Relaxed structures from a DFT study of interstitial O near the interface of amorphous Al2O3 on amorphous InGa3Zn2O8

They can include metastable forms and reference structures, such as a clean host or a free molecule. Learned potentials proposed many of the starting structures, and made any amorphous part.

A periodic cell (Al52Ga30In10O159Zn20, charge +2), relaxed in r2SCAN:
271
Lattice="11 0 0 0 11 0 0 0 25.3497" pbc="T T T"
Ga 8.393 3.889 0.231
O 7.843 9.363 0.215
O 0.268 9.907 0.242
In 2.505 3.99 0.449
Zn 3.585 0.92 0.591
Zn 7.529 0.315 0.712
O 5.603 7.15 0.695
O 3.824 9.438 0.693
Ga 9.569 9.088 0.912
Ga 5.525 5.213 0.985
Ga 3.485 7.421 0.994
O 5.749 3.176 1.225
O 3.676 5.518 1.22
O 8.956 5.457 1.157
O 1.547 7.818 1.211
In 10.995 6.21 1.281
O 9.01 2.811 1.614
O 2.935 2.358 1.699
Zn 10.961 2.855 1.698
O 0.368 0.949 1.767
O 3.295 10.228 1.757
Zn 1.326 9.733 1.911
O 8.971 10.548 2.123
O 6.248 0.329 2.191
O 0.794 4.47 2.338
O 9.862 7.798 2.326
Ga 6.038 2.077 2.633
O 5.982 5.507 2.825
Zn 8.288 6.388 2.757
O 3.939 7.887 2.853
O 7.24 7.986 3.096
Ga 10.254 0.381 3.171
Zn 8.718 3.648 3.286
Ga 5.619 7.267 3.396
Ga 2.814 2.003 3.475
In 7.286 10.002 3.473
O 0.346 9.825 3.626
Ga 3.869 9.776 3.575
O 7.277 2.443 3.945
O 4.634 2.495 3.884
Zn 4.749 4.537 3.901
O 0.954 6.726 3.869
O 2.784 0.265 3.981
Ga 10.686 8.059 3.975
Ga 1.271 4.812 4.094
O 9.999 1.874 4.277
O 8.714 5.231 4.295
Zn 2.777 7.146 4.396
O 5.449 9.786 4.476
O 1.761 2.937 4.605
O 3.113 5.22 4.708
O 8.671 10.68 4.916
O 2.969 8.919 5.133
Zn 1.582 10.338 5.144
Ga 8.3 1.517 5.223
O 5.174 7.226 5.219
Ga 5.477 2.429 5.59
O 5.885 4.244 5.617
O 10.013 7.98 5.648
O 0.518 4.699 5.835
Zn 10.703 2.896 5.876
O 6.657 1.142 6.144
Ga 4.672 8.855 6.073
In 7.802 4.966 6.191
Zn 4.783 5.822 6.399
O 8.753 2.869 6.499
In 2.422 3.848 6.573
Zn 10.742 6.323 6.617
In 9.094 9.556 6.693
O 0.533 10.306 6.693
O 4.032 2.429 6.753
O 4.544 10.469 7.051
O 7.049 9.14 7.195
O 0.943 2.449 7.45
O 9.166 5.735 7.48
O 1.344 7.064 7.452
Ga 6.333 10.815 7.452
O 6.295 6.002 7.635
Zn 1.492 0.572 7.803
O 3.639 5.1 7.758
O 4.222 8.058 7.842
Ga 0.847 8.753 7.77
O 8.79 0.232 8.077
Ga 4.438 1.915 8.469
In 8.034 2.229 8.48
O 10.104 8.856 8.472
O 6.128 1.196 8.73
Zn 2.889 6.73 8.706
Ga 3.857 9.809 8.734
In 6.185 7.817 8.815
O 3.139 0.752 8.937
O 2.01 9.561 8.894
Ga 5.426 4.831 8.953
O 7.125 4.032 9.061
Ga 0.36 2.75 9.225
Zn 8.779 5.156 9.273
O 9.635 3.235 9.517
O 5.524 9.722 9.637
O 0.232 0.878 9.701
O 4.506 3.302 9.671
O 1.634 3.963 9.788
Ga 9.577 10.924 9.773
Ga 9.524 7.906 9.933
O 4.878 6.305 9.967
O 7.814 7.257 9.961
O 10.134 6.236 10.315
Zn 1.886 0.07 10.399
Zn 6.309 0.254 10.596
O 8.212 1.007 10.559
O 2.165 6.956 10.617
Ga 3.083 3.351 10.824
O 9.795 9.479 10.986
In 0.806 5.425 11.155
O 3.019 9.828 11.297
O 2.439 1.774 11.533
In 9.139 2.586 11.657
Zn 7.828 6.312 11.755
Ga 4.42 6.385 11.761
Ga 2.215 8.325 11.898
O -0.001 3.536 11.959
O 3.506 4.694 12.035
O 5.309 1.056 12.052
O 8.233 4.471 12.139
O 6.072 6.925 12.397
Zn 3.681 0.184 12.526
O 10.294 1.099 12.828
Ga 1.074 1.578 12.815
Ga 9.859 9.113 12.842
O 3.495 7.491 12.981
O 8.507 7.843 12.954
O 0.645 8.345 12.983
O 0.641 5.656 13.268
Ga 6.182 1.89 13.398
O 1.964 0.077 13.486
Ga 6.745 8.26 13.525
O 8.03 2.135 13.616
O 5.99 3.704 13.645
Al 0.065 4.068 13.673
Al 7.831 4.097 13.826
Zn 4.11 4.153 13.757
O 6.583 10.057 13.755
O 1.292 2.872 14.074
Al 0.728 7.07 14.261
O 9.729 10.034 14.426
Ga 9.455 0.954 14.583
O 9.563 4.048 14.591
O 7.518 5.613 14.786
Al 3.76 7.515 14.82
O 4.225 5.719 15.008
O 5.53 1.378 15.105
O 5.795 7.63 15.079
O 3.39 9.325 15.069
Al 2.02 10.487 15.122
O 2.109 6.804 15.268
O 10.363 7.293 15.317
Al 6.5 10.863 15.294
O 3.313 3.44 15.493
Al 5.898 5.802 15.611
Al 8.806 6.5 15.71
Al 1.478 2.517 15.841
O 8.092 0.383 15.903
O 10.566 1.91 15.894
Al 2.581 5.139 15.871
Al 9.981 9.006 15.927
O 2.327 0.962 16.03
O 0.71 9.666 16.037
O 0.882 4.29 16.138
O 8.304 8.222 16.08
Al 4.822 2.713 16.153
Al 9.885 3.586 16.386
O 5.862 4.137 16.465
O 5.782 9.829 16.505
Al 6.629 8.232 16.716
Al 4.111 9.397 16.701
O 8.169 2.889 16.94
O 9.056 5.204 16.933
O 4.113 7.682 16.982
O 6.736 6.388 17.172
Al 7.382 4.432 17.347
Al 8.063 1.229 17.465
O 2.716 5.325 17.616
O 4.394 1.96 17.65
O 2.971 10.211 17.655
O 1.63 2.529 17.803
Al 1.213 9.636 17.765
Al 2.773 1.038 17.911
Al 2.962 7.002 18.119
O 10.27 9.115 18.108
O 10.39 3.471 18.22
Al 1.261 4.345 18.202
O 1.492 7.97 18.238
O 6.631 0.644 18.327
O 6.943 8.562 18.447
O 9.444 0.817 18.497
O 0.976 0.202 18.603
Al 0.013 1.809 18.556
O 0.212 5.744 18.601
Al 7.343 6.853 18.907
Al 10.836 7.454 18.922
Al 9.551 5.05 18.959
O 7.596 4.794 19.075
O 9.091 6.873 19.102
Al 5.224 1.586 19.198
Al 6.48 10.098 19.344
Al 9.541 10.244 19.345
O 3.496 0.959 19.666
O 3.585 6.815 19.743
O 4.849 9.369 19.68
O 1.949 4.254 20.015
O 6.045 2.935 20.125
O 6.077 6.473 20.101
O 8.038 10.056 20.241
O 0.545 1.891 20.277
Al 1.071 0.146 20.482
Al 6.244 4.718 20.51
O 5.802 0.484 20.626
Al 4.982 7.827 20.617
O 2.22 9.756 20.604
O 9.862 4.685 20.688
Al 3.03 5.481 20.729
O 0.277 7.49 20.666
Al 3.896 10.514 20.676
O 10.531 10.292 20.778
Al 1.405 3.05 21.217
O 4.442 4.617 21.369
Al 6.628 1.848 21.481
Al 0.123 5.79 21.54
Al 1.834 8.184 21.535
O 6.333 8.56 21.674
O 1.89 6.278 21.838
O 3.692 8.169 21.871
Al 7.699 9.579 21.916
O 8.32 2.321 21.975
O 7.278 4.864 22.022
Al 8.934 4.155 22.13
O 2.775 2.456 22.241
O 1.09 0.391 22.284
O 0.551 4.02 22.397
O 4.001 10.932 22.495
Al 10.708 10.179 22.601
Al 4.198 3.426 22.674
O 9.182 9.055 22.739
O 9.894 6.05 22.777
O 7.171 0.076 22.887
O 5.702 2.503 22.852
Al 2.562 0.836 23.034
O 0.899 8.826 23.026
O 5.102 6.308 23.415
Al 8.504 1.337 23.469
Al 6.692 5.723 23.459
Al 4.27 7.805 23.458
Al 5.44 10.774 23.549
Al 9.331 7.469 23.561
O 10.017 0.481 23.872
O 9.323 3.774 23.922
Al 0.087 3.991 24.068
O 7.665 7.085 24.055
O 5.446 9.066 24.086
O 4.082 3.497 24.447
O 2.869 7.739 24.512
O 2.146 0.584 24.699
Al 5.783 2.628 24.765
O 6.7 4.542 24.846
Al 1.126 8.358 24.764
O 5.195 0.878 24.902
O 7.591 1.922 24.882
O 0.945 5.2 25.014
O 10.345 7.697 25.007
O 0.539 2.614 25.09
Al 6.653 8.17 25.065
Al 0.423 0.768 25.215

A periodic cell (Al52Ga30In10O159Zn20), relaxed in r2SCAN:
271
Lattice="11 0 0 0 11 0 0 0 25.3497" pbc="T T T"
Ga 8.381 3.917 0.24
O 7.838 9.376 0.201
O 0.256 9.909 0.252
In 2.534 3.991 0.466
Zn 3.606 0.799 0.596
Zn 7.477 0.307 0.691
O 5.636 7.183 0.726
O 3.908 9.484 0.802
Ga 9.563 9.097 0.897
Ga 5.525 5.256 0.972
Ga 3.512 7.511 0.966
O 5.767 3.192 1.218
O 8.958 5.477 1.166
O 3.683 5.559 1.192
O 1.539 7.805 1.19
In -0.001 6.219 1.257
O 8.986 2.834 1.628
O 2.962 2.317 1.677
Zn 10.938 2.866 1.685
O 0.352 0.968 1.771
Zn 1.321 9.674 1.913
O 3.217 10.239 1.879
O 8.954 10.547 2.13
O 6.24 0.347 2.204
O 0.795 4.471 2.322
O 9.858 7.809 2.312
Ga 6.032 2.098 2.629
O 5.986 5.515 2.824
Zn 8.282 6.398 2.761
O 3.925 7.88 2.875
Ga 10.249 0.384 3.157
O 7.246 7.988 3.153
Zn 8.694 3.67 3.296
Ga 5.608 7.279 3.392
Ga 2.81 1.998 3.458
In 7.271 10.009 3.478
O 0.336 9.83 3.629
Ga 3.852 9.799 3.61
O 4.629 2.525 3.875
Zn 4.747 4.565 3.906
O 0.933 6.727 3.868
O 7.263 2.451 3.961
Ga 10.668 8.062 3.97
O 2.815 0.311 4.109
Ga 1.258 4.811 4.079
O 9.988 1.862 4.285
O 8.705 5.242 4.315
Zn 2.769 7.142 4.375
O 5.44 9.783 4.496
O 1.746 2.937 4.581
O 3.09 5.212 4.686
O 8.647 10.679 4.938
O 2.938 8.91 5.149
Ga 8.296 1.518 5.229
O 5.153 7.215 5.223
Zn 1.556 10.344 5.15
Ga 5.481 2.444 5.574
O 5.889 4.256 5.627
O 10 7.982 5.645
O 0.509 4.692 5.821
Zn 10.695 2.899 5.87
O 6.645 1.146 6.141
Ga 4.638 8.829 6.075
In 7.8 4.988 6.223
Zn 4.791 5.822 6.434
O 8.751 2.858 6.516
In 2.426 3.85 6.538
Zn 10.736 6.319 6.604
O 4.037 2.427 6.742
In 9.101 9.562 6.705
O 0.503 10.295 6.701
O 4.531 10.445 7.055
O 7.061 9.149 7.222
O 0.95 2.439 7.443
O 1.339 7.051 7.45
Ga 6.313 10.813 7.425
O 9.186 5.72 7.503
O 6.303 5.999 7.673
Zn 1.495 0.558 7.79
O 3.61 5.083 7.759
Ga 0.841 8.735 7.765
O 4.205 8.045 7.86
O 8.818 0.235 8.102
Ga 4.436 1.917 8.459
In 8.037 2.22 8.502
O 10.104 8.823 8.472
O 6.121 1.178 8.725
Zn 2.865 6.69 8.717
Ga 3.852 9.794 8.742
In 6.176 7.814 8.816
O 3.139 0.749 8.924
O 1.999 9.569 8.876
Ga 5.459 4.824 8.975
O 7.134 3.995 9.114
Ga 0.371 2.736 9.212
Zn 8.776 5.131 9.278
O 9.657 3.224 9.545
O 0.236 0.874 9.715
O 4.5 3.297 9.668
O 5.505 9.709 9.662
O 1.613 3.954 9.824
Ga 9.576 10.937 9.805
Ga 9.515 7.901 9.938
O 4.868 6.288 9.987
O 7.792 7.309 9.993
Zn 1.89 0.053 10.383
O 10.073 6.225 10.387
Zn 6.308 0.248 10.588
O 8.209 1.017 10.581
O 2.095 6.931 10.611
Ga 3.081 3.345 10.826
O 9.804 9.477 10.993
In 0.752 5.389 11.204
O 3.014 9.798 11.279
O 2.449 1.746 11.506
In 9.168 2.603 11.684
Zn 7.864 6.311 11.752
Ga 4.454 6.361 11.786
Ga 2.207 8.293 11.883
O 3.53 4.674 12.046
O 5.311 1.037 12.059
O 0.01 3.532 12.075
O 8.207 4.459 12.135
O 6.098 6.905 12.42
Zn 3.677 0.163 12.508
O 10.29 1.042 12.806
Ga 1.063 1.544 12.773
Ga 9.87 9.123 12.853
O 3.507 7.485 12.969
O 8.525 7.843 12.971
O 0.647 8.345 12.987
O 0.674 5.659 13.3
Ga 6.192 1.867 13.403
O 1.969 0.04 13.469
Ga 6.763 8.248 13.541
O 8.038 2.111 13.618
O 5.996 3.679 13.665
Zn 4.113 4.121 13.766
Al 7.837 4.095 13.825
O 6.591 10.046 13.766
Al 0.175 4.071 13.856
O 1.393 2.783 14.029
Al 0.732 7.084 14.276
O 9.725 10.027 14.447
Ga 9.457 0.942 14.578
O 9.545 4.026 14.584
O 7.515 5.614 14.782
Al 3.774 7.521 14.815
O 4.223 5.715 14.995
O 5.535 1.365 15.115
O 5.793 7.624 15.087
O 3.421 9.325 15.079
Al 2.047 10.482 15.116
O 2.123 6.838 15.271
O 10.366 7.295 15.334
Al 6.502 10.848 15.306
O 3.329 3.44 15.508
Al 5.896 5.8 15.613
Al 8.803 6.503 15.713
Al 1.525 2.518 15.803
O 0.858 4.31 15.832
Al 2.561 5.149 15.836
O 8.089 0.381 15.91
O 10.578 1.914 15.868
O 2.348 0.959 16.024
Al 9.989 9.008 15.96
O 0.728 9.666 16.019
O 8.302 8.222 16.082
Al 4.834 2.707 16.161
Al 9.856 3.573 16.367
O 5.863 4.137 16.47
O 5.789 9.812 16.514
Al 6.637 8.223 16.738
Al 4.121 9.376 16.73
O 8.161 2.883 16.946
O 9.052 5.196 16.919
O 4.11 7.658 16.992
O 6.741 6.381 17.172
Al 7.381 4.437 17.355
Al 8.044 1.222 17.474
O 2.655 5.308 17.583
O 2.97 10.214 17.641
O 4.402 1.959 17.658
O 1.642 2.586 17.745
Al 1.222 9.644 17.749
Al 2.777 1.042 17.901
Al 2.938 6.983 18.118
O 10.271 9.141 18.072
O 10.423 3.491 18.173
O 1.485 7.977 18.213
O 6.624 0.626 18.336
Al 1.287 4.349 18.334
O 9.46 0.841 18.465
Al 0.022 1.822 18.511
O 6.94 8.547 18.466
O 0.993 0.233 18.56
O 0.222 5.75 18.576
Al 9.562 5.075 18.936
Al 7.345 6.843 18.928
Al 10.845 7.457 18.934
O 7.613 4.791 19.075
O 9.093 6.883 19.067
Al 5.229 1.569 19.21
Al 9.555 10.274 19.324
Al 6.47 10.066 19.398
O 4.799 9.376 19.611
O 3.481 0.961 19.664
O 3.557 6.796 19.736
O 6.064 2.918 20.125
O 1.974 4.247 20.054
O 6.051 6.441 20.075
O 0.569 1.919 20.226
O 8.067 10.127 20.216
Al 1.088 0.173 20.458
Al 6.24 4.706 20.522
O 5.79 0.473 20.631
Al 4.996 7.843 20.584
O 2.199 9.762 20.581
O 9.888 4.708 20.657
O 0.275 7.525 20.654
O 10.544 10.338 20.75
Al 3.878 10.492 20.665
Al 3.034 5.501 20.791
Al 1.391 3.044 21.244
O 4.454 4.603 21.369
Al 6.65 1.832 21.49
Al 0.129 5.853 21.508
Al 1.818 8.167 21.513
O 6.357 8.615 21.519
O 3.691 8.19 21.836
O 1.885 6.253 21.89
Al 7.705 9.589 21.871
O 8.34 2.341 21.98
O 7.295 4.875 22.018
Al 8.983 4.211 22.136
O 1.093 0.433 22.257
O 2.772 2.472 22.261
O 0.48 3.973 22.4
O 3.992 10.94 22.484
Al 10.715 10.197 22.571
Al 4.209 3.429 22.678
O 9.872 6.055 22.741
O 9.186 9.069 22.706
O 5.711 2.505 22.849
O 7.177 0.096 22.857
Al 2.562 0.841 23.036
O 0.899 8.854 23.009
Al 6.684 5.743 23.443
O 5.104 6.335 23.396
Al 4.254 7.821 23.434
Al 8.516 1.349 23.466
Al 9.329 7.483 23.533
Al 5.442 10.766 23.527
O 10.025 0.482 23.86
O 9.319 3.805 23.948
O 7.663 7.108 24.031
Al 0.087 3.969 24.082
O 5.439 9.076 24.064
O 4.096 3.499 24.448
O 2.864 7.762 24.489
O 2.143 0.568 24.695
Al 1.142 8.361 24.739
Al 5.785 2.629 24.764
O 6.698 4.57 24.843
O 5.215 0.873 24.89
O 7.596 1.925 24.878
O 0.954 5.176 25.013
O 10.347 7.701 24.979
Al 6.637 8.19 25.038
O 0.529 2.594 25.096
Al 0.427 0.758 25.226

A periodic cell (Al52Ga30In10O159Zn20, charge -1, net moment 1 μB), relaxed in r2SCAN:
271
Lattice="11 0 0 0 11 0 0 0 25.3497" pbc="T T T"
Al 6.546 8.324 0.049
O 5.199 6.988 0.058
Ga 8.265 3.986 0.263
O 0.27 9.917 0.275
In 2.399 3.899 0.406
Zn 3.521 0.795 0.589
Zn 7.361 0.291 0.745
Ga 5.389 5.234 0.898
Ga 9.545 9.17 0.889
Ga 3.275 7.248 1.036
O 5.755 3.25 1.181
O 8.799 5.548 1.199
O 1.387 7.728 1.227
O 3.539 5.376 1.286
In 10.845 6.219 1.334
O 3.335 10.112 1.487
O 8.927 2.87 1.58
O 0.266 0.993 1.738
O 2.924 2.319 1.66
Zn 10.865 2.863 1.703
O 6.359 8.593 1.838
Zn 1.524 9.683 1.887
O 8.864 10.597 2.125
O 5.992 0.369 2.314
O 0.66 4.465 2.356
O 9.723 7.906 2.381
Ga 5.977 2.184 2.621
O 5.957 5.707 2.646
O 3.81 7.795 2.724
Zn 8.158 6.364 2.902
Ga 4.411 10.308 2.926
Ga 10.216 0.363 3.154
Zn 8.765 3.62 3.305
Ga 5.615 7.537 3.319
In 7.411 9.658 3.448
Ga 2.835 2.077 3.456
O 0.398 9.867 3.522
O 4.609 2.711 3.834
Zn 4.731 4.79 3.822
O 0.915 6.729 3.814
O 3.124 0.331 3.926
O 7.244 2.494 3.902
Ga 10.717 8.108 3.959
Ga 1.203 4.824 4.081
O 7.37 7.664 4.097
O 9.953 1.885 4.23
O 8.869 5.169 4.317
Zn 2.776 7.191 4.293
O 5.359 9.57 4.297
O 1.678 2.862 4.59
O 3.016 5.154 4.65
Zn 1.747 10.48 4.896
O 8.673 10.667 4.856
O 4.755 7.218 5.091
Ga 8.273 1.514 5.167
Ga 5.517 2.583 5.503
O 5.915 4.394 5.519
O 2.544 8.781 5.564
O 0.515 4.694 5.84
O 10.359 8.112 5.755
Zn 10.697 2.883 5.856
Ga 4.423 8.871 5.931
O 6.597 1.168 5.992
In 7.835 5.083 6.145
O 8.716 2.916 6.427
Zn 4.813 5.914 6.424
O 0.579 10.468 6.448
In 2.456 3.887 6.506
O 4.098 2.496 6.708
Zn 10.788 6.301 6.697
In 9.232 9.656 6.679
O 4.553 10.457 6.929
Ga 1.274 8.763 7.08
O 7.185 9.234 7.237
Ga 6.336 10.843 7.275
O 0.982 2.467 7.426
O 9.162 5.821 7.49
O 6.334 6.052 7.625
O 1.296 7.039 7.621
Zn 1.536 0.569 7.703
O 3.666 5.104 7.755
O 4.248 8.066 7.818
O 8.922 0.426 7.907
Ga 4.48 1.949 8.421
In 8.069 2.273 8.429
O 6.162 1.181 8.621
O 10.034 9.14 8.585
O 2.033 9.636 8.562
Ga 3.889 9.83 8.645
Zn 2.905 6.735 8.726
In 6.238 7.878 8.743
O 3.196 0.78 8.915
Ga 5.451 4.86 8.918
O 7.13 4.026 9.082
Ga 0.382 2.731 9.184
Zn 8.761 5.177 9.245
O 9.67 3.262 9.508
O 5.486 9.721 9.64
Ga 9.648 10.814 9.59
O 0.246 0.885 9.689
O 4.536 3.306 9.66
O 1.64 3.94 9.813
Ga 9.557 7.962 9.901
O 4.884 6.316 9.955
O 7.819 7.333 9.982
Zn 1.847 10.993 10.253
O 10.085 6.261 10.356
Zn 6.37 0.244 10.495
O 8.276 0.927 10.47
O 2.147 6.897 10.65
Ga 3.109 3.332 10.808
In 0.754 5.389 11.139
O 9.859 9.465 11.064
O 2.915 9.779 11.214
O 2.479 1.746 11.534
In 9.164 2.507 11.61
Ga 4.472 6.34 11.744
Zn 7.906 6.288 11.718
Ga 2.192 8.268 11.899
O 5.361 0.992 12.015
O 0.013 3.479 11.969
O 3.562 4.652 12.049
O 8.276 4.421 12.143
Zn 3.674 0.165 12.375
O 6.122 6.837 12.425
Ga 1.118 1.535 12.815
O 10.332 1.076 12.873
O 3.546 7.478 12.946
Ga 9.882 9.071 12.865
O 8.548 7.773 13.018
O 0.68 8.3 13.051
O 0.622 5.605 13.283
Ga 6.191 1.834 13.384
O 2.031 0.041 13.493
Ga 6.781 8.191 13.535
O 8.041 2.075 13.599
O 6.008 3.648 13.66
Al 0.07 4.004 13.674
Al 7.852 4.046 13.817
Zn 4.124 4.103 13.777
O 6.609 9.988 13.768
O 1.31 2.824 14.101
Al 0.732 7.005 14.295
O 9.762 9.988 14.465
Ga 9.483 0.91 14.598
O 9.579 3.974 14.616
O 7.533 5.557 14.802
Al 3.779 7.456 14.754
O 4.245 5.673 15.03
O 5.543 1.334 15.112
O 5.785 7.579 15.09
O 3.392 9.232 15.103
Al 2.052 10.44 15.125
O 2.145 6.751 15.264
Al 6.512 10.815 15.29
O 10.382 7.236 15.373
O 3.338 3.399 15.536
Al 5.918 5.753 15.63
Al 8.805 6.462 15.741
O 8.099 0.348 15.902
O 10.591 1.866 15.944
Al 1.52 2.482 15.874
Al 2.616 5.113 15.937
Al 10.009 8.956 15.966
O 2.355 0.907 16.061
O 8.307 8.186 16.092
O 0.75 9.617 16.058
Al 4.84 2.652 16.192
O 0.931 4.256 16.18
Al 9.887 3.536 16.415
O 5.871 4.089 16.491
O 5.78 9.786 16.489
Al 6.62 8.191 16.73
Al 4.125 9.313 16.716
O 9.051 5.147 16.943
O 8.17 2.834 16.972
O 4.201 7.641 17.145
O 6.754 6.352 17.181
Al 7.389 4.384 17.378
Al 8.062 1.169 17.475
O 4.411 1.916 17.704
O 2.751 5.311 17.689
O 3.021 10.149 17.694
O 1.661 2.491 17.835
Al 1.255 9.578 17.789
Al 2.801 0.975 17.958
O 10.299 9.074 18.108
O 10.397 3.432 18.238
Al 1.254 4.329 18.233
O 6.629 0.568 18.319
Al 3.025 6.973 18.265
O 1.532 7.92 18.271
O 6.937 8.552 18.445
O 9.452 0.756 18.492
Al 0.023 1.767 18.538
O 1.006 0.166 18.595
O 0.192 5.722 18.558
Al 7.326 6.844 18.933
Al 9.55 5.053 18.969
Al 10.859 7.409 18.966
O 7.593 4.765 19.095
O 9.075 6.865 19.091
Al 5.25 1.512 19.258
Al 9.547 10.185 19.347
Al 6.496 10.053 19.39
O 3.561 0.801 19.713
O 3.527 6.806 19.95
O 4.968 9.218 19.967
O 6.059 2.906 20.144
O 1.875 4.241 20.064
O 6.081 6.455 20.132
O 0.527 1.85 20.267
O 8.057 9.98 20.255
Al 1.059 0.107 20.473
Al 6.239 4.695 20.535
O 5.93 0.46 20.637
O 2.15 9.674 20.569
O 9.846 4.733 20.705
O 0.276 7.471 20.696
Al 3.819 10.32 20.804
O 10.507 10.297 20.786
Al 2.944 5.428 20.853
Al 4.956 7.603 21.015
Al 1.29 3.044 21.245
O 4.402 4.542 21.354
Al 6.678 1.835 21.512
Al 0.077 5.854 21.589
Al 1.805 8.129 21.613
O 6.313 8.695 21.758
O 8.339 2.385 22.011
O 1.858 6.218 22.001
Al 7.75 9.703 21.969
O 7.248 4.905 22.056
O 3.604 8.373 22.076
O 2.693 2.467 22.24
Al 8.924 4.249 22.18
O 1.101 0.347 22.257
O 0.411 3.978 22.434
O 4.012 0.01 22.509
Al 4.165 3.362 22.637
Al 10.705 10.174 22.613
O 5.186 6.643 22.741
O 9.178 9.067 22.747
O 5.672 2.467 22.843
O 9.783 6.072 22.809
O 7.193 0.174 22.89
Al 2.535 0.851 23.024
O 0.843 8.811 23.062
Al 6.598 5.878 23.428
Al 8.53 1.444 23.538
Al 9.215 7.5 23.631
Al 5.45 10.85 23.575
Al 4.3 7.887 23.694
O 10.032 0.528 23.87
O 9.248 3.786 23.989
Al 0.007 4.01 24.115
O 7.548 7.192 24.157
O 5.428 9.22 24.241
O 4.05 3.567 24.395
O 2.091 0.625 24.664
Al 5.751 2.674 24.745
O 6.584 4.611 24.748
O 2.822 7.894 24.654
Al 1.043 8.358 24.804
O 5.17 0.938 24.931
O 7.529 1.953 24.913
O 0.851 5.222 25.048
O 10.265 7.717 25.035
O 0.528 2.637 25.097
Al 0.396 0.771 25.237
O 7.94 9.538 25.346
